Relaxed structures: P63/mmc LaSeF(10-14) on Fd-3m Ge(100)

1 cell of LaSeF(10-14) on 4 of Ge(100), with [1-210] along [011]; the film is strained by −4.2% and −4.9% in the plane and +4.6% along its normal. The learned potential PET-MAD placed the film on the substrate, for up to three pairs of terminations. DFT then relaxed up to 6 Å on each side of the interface, with the rest of the substrate held and the rest of the film rigid, and the same atoms of each slab alone.

The interface (22 F, 64 Ge, 8 H, 22 La and 22 Se atoms), relaxed in r2SCAN+rVV10:
138
Lattice="4.0008 0 0 0 16.0032 0 0 0 57.6" pbc="T T F"
H 1.194 2.016 6.514
H 2.812 2.007 6.519
H 1.194 6.016 6.514
H 2.812 6.008 6.519
H 1.194 10.017 6.514
H 2.812 10.009 6.519
H 1.194 14.018 6.514
H 2.812 14.01 6.519
Ge 0.005 2.009 7.459
Ge 0.005 6.01 7.459
Ge 0.005 10.011 7.459
Ge 0.005 14.011 7.459
Ge 0.003 0.008 8.836
Ge 0.003 4.009 8.836
Ge 0.003 8.01 8.836
Ge 0.003 12.011 8.836
Ge 2.004 0.005 10.245
Ge 2.004 4.005 10.245
Ge 2.004 8.006 10.245
Ge 2.004 12.007 10.245
Ge 2.001 2.005 11.666
Ge 2.001 6.005 11.666
Ge 2.001 10.006 11.666
Ge 2.001 14.007 11.666
Ge 0 2 13.083
Ge 0 6.001 13.083
Ge 0 10.002 13.083
Ge 0 14.003 13.083
Ge 0 0 14.498
Ge 0 4.001 14.498
Ge 0 8.002 14.498
Ge 0 12.002 14.498
Ge 2 0 15.912
Ge 2 4.001 15.912
Ge 2 8.002 15.912
Ge 2 12.002 15.912
Ge 2 2 17.326
Ge 2 6.001 17.326
Ge 2 10.002 17.326
Ge 2 14.003 17.326
Ge 0 2 18.741
Ge 0 6.001 18.741
Ge 0 10.002 18.741
Ge 0 14.003 18.741
Ge 0 0 20.155
Ge 0 4.001 20.155
Ge 0 8.002 20.155
Ge 0 12.002 20.155
Ge 2 0 21.57
Ge 2 4.001 21.57
Ge 2 8.002 21.57
Ge 2 12.002 21.57
Ge 2 2 22.985
Ge 2 6.001 22.985
Ge 2 10.002 22.985
Ge 2 14.003 22.985
Ge 0 2.05 24.416
Ge 0 6.009 24.445
Ge 0 9.929 24.393
Ge 0 13.992 24.383
Ge 4 11.952 25.732
Ge 4 0.005 25.768
Ge 4 4.038 25.914
Ge 4 7.983 25.93
Ge 1.999 11.742 27.122
Ge 1.999 0.154 27.189
Ge 2 3.969 27.378
Ge 1.999 8.096 27.401
Ge 1.998 13.914 28.191
Ge 1.997 1.989 28.778
Ge 1.998 6.07 28.876
Ge 2 10.053 28.882
Se 3.998 13.762 29.688
Se 3.998 6.548 30.378
La 3.998 0.777 30.77
F 3.998 3.298 31.066
La 3.998 10.988 31.198
F 1.998 15.309 31.167
La 1.997 4.39 31.73
F 1.998 12.417 31.689
Se 1.997 9.411 32.71
Se 1.997 1.659 32.864
F 1.997 6.409 32.938
La 1.997 14.208 33.276
F 3.997 15.429 33.35
La 3.997 7.394 33.819
Se 3.997 4.455 34.378
Se 3.998 12.386 34.426
La 3.997 1.448 35.079
F 3.998 9.413 35.083
La 1.997 10.426 35.727
F 1.996 2.457 35.771
Se 1.998 7.483 36.284
Se 1.997 15.485 36.284
La 1.994 4.475 36.892
F 1.998 12.498 36.89
F 3.996 5.503 37.534
La 3.998 13.525 37.539
Se 3.997 2.521 38.152
Se 3.998 10.523 38.152
La 3.995 7.514 38.759
F 3.998 15.538 38.758
La 1.998 0.561 39.406
F 1.996 8.543 39.401
Se 1.997 5.56 40.019
Se 1.998 13.562 40.019
F 1.998 2.574 40.625
La 1.994 10.554 40.626
La 3.998 3.601 41.273
F 3.996 11.582 41.269
Se 3.998 0.598 41.886
Se 3.997 8.6 41.886
F 3.998 5.614 42.492
La 3.995 13.593 42.494
La 1.998 6.64 43.14
F 1.996 14.622 43.136
Se 1.998 3.638 43.753
Se 1.997 11.639 43.753
La 1.994 0.629 44.361
F 1.998 8.653 44.359
F 3.996 1.651 44.97
La 3.999 9.667 45.006
Se 3.996 6.761 45.64
Se 3.993 14.677 45.724
La 3.997 3.782 46.176
F 3.998 11.679 46.266
F 1.997 4.803 46.688
La 1.997 12.689 47.044
Se 1.996 1.779 47.374
Se 1.996 9.659 47.562
La 1.994 6.506 48.329
F 1.996 14.859 48.359
La 3.996 15.976 48.382
Se 3.998 4.578 49.108
Se 3.995 12.858 49.346
F 3.995 7.732 49.425
La 3.995 10.04 49.833
F 1.997 9.817 51.017

The strained slab of P63/mmc LaSeF(10-14) alone (22 F, 22 La and 22 Se atoms), relaxed in r2SCAN+rVV10:
66
Lattice="4.0008 0 0 0 16.0032 0 0 0 35.84" pbc="T T F"
F 1.996 1.301 6.948
La 3.996 1.054 8.113
F 3.996 3.337 8.545
Se 3.996 14.236 8.626
Se 3.996 6.462 8.81
La 3.996 11.18 9.567
F 1.995 12.286 9.626
La 1.995 4.545 9.657
Se 1.995 1.425 10.388
Se 1.995 9.334 10.517
La 1.995 14.388 10.955
F 1.995 6.289 11.24
La 3.995 7.322 11.71
F 3.996 15.42 11.675
Se 3.995 4.328 12.299
Se 3.996 12.404 12.266
La 3.995 1.422 12.932
F 3.996 9.427 12.935
F 1.994 2.411 13.6
La 1.995 10.412 13.614
Se 1.995 7.471 14.184
Se 1.995 15.472 14.184
La 1.992 4.462 14.791
F 1.995 12.486 14.79
F 3.994 5.491 15.434
La 3.996 13.512 15.438
Se 3.995 2.508 16.051
Se 3.996 10.51 16.051
La 3.993 7.502 16.659
F 3.996 15.525 16.657
La 1.996 0.549 17.305
F 1.994 8.53 17.301
Se 1.995 5.548 17.918
Se 1.995 13.55 17.918
F 1.995 2.562 18.524
La 1.992 10.541 18.526
La 3.996 3.588 19.173
F 3.994 11.57 19.168
Se 3.996 0.586 19.785
Se 3.995 8.587 19.785
F 3.996 5.601 20.391
La 3.993 13.581 20.393
La 1.996 6.628 21.04
F 1.994 14.609 21.035
Se 1.995 3.625 21.652
Se 1.995 11.627 21.652
La 1.992 0.617 22.26
F 1.995 8.64 22.258
F 3.994 1.638 22.869
La 3.997 9.654 22.906
Se 3.994 6.748 23.539
Se 3.991 14.664 23.623
La 3.995 3.769 24.075
F 3.996 11.666 24.166
F 1.995 4.791 24.587
La 1.995 12.676 24.943
Se 1.994 1.766 25.273
Se 1.994 9.646 25.462
La 1.992 6.493 26.228
F 1.994 14.846 26.259
La 3.994 15.964 26.282
Se 3.995 4.565 27.007
Se 3.993 12.846 27.245
F 3.993 7.72 27.325
La 3.993 10.027 27.733
F 1.995 9.804 28.916
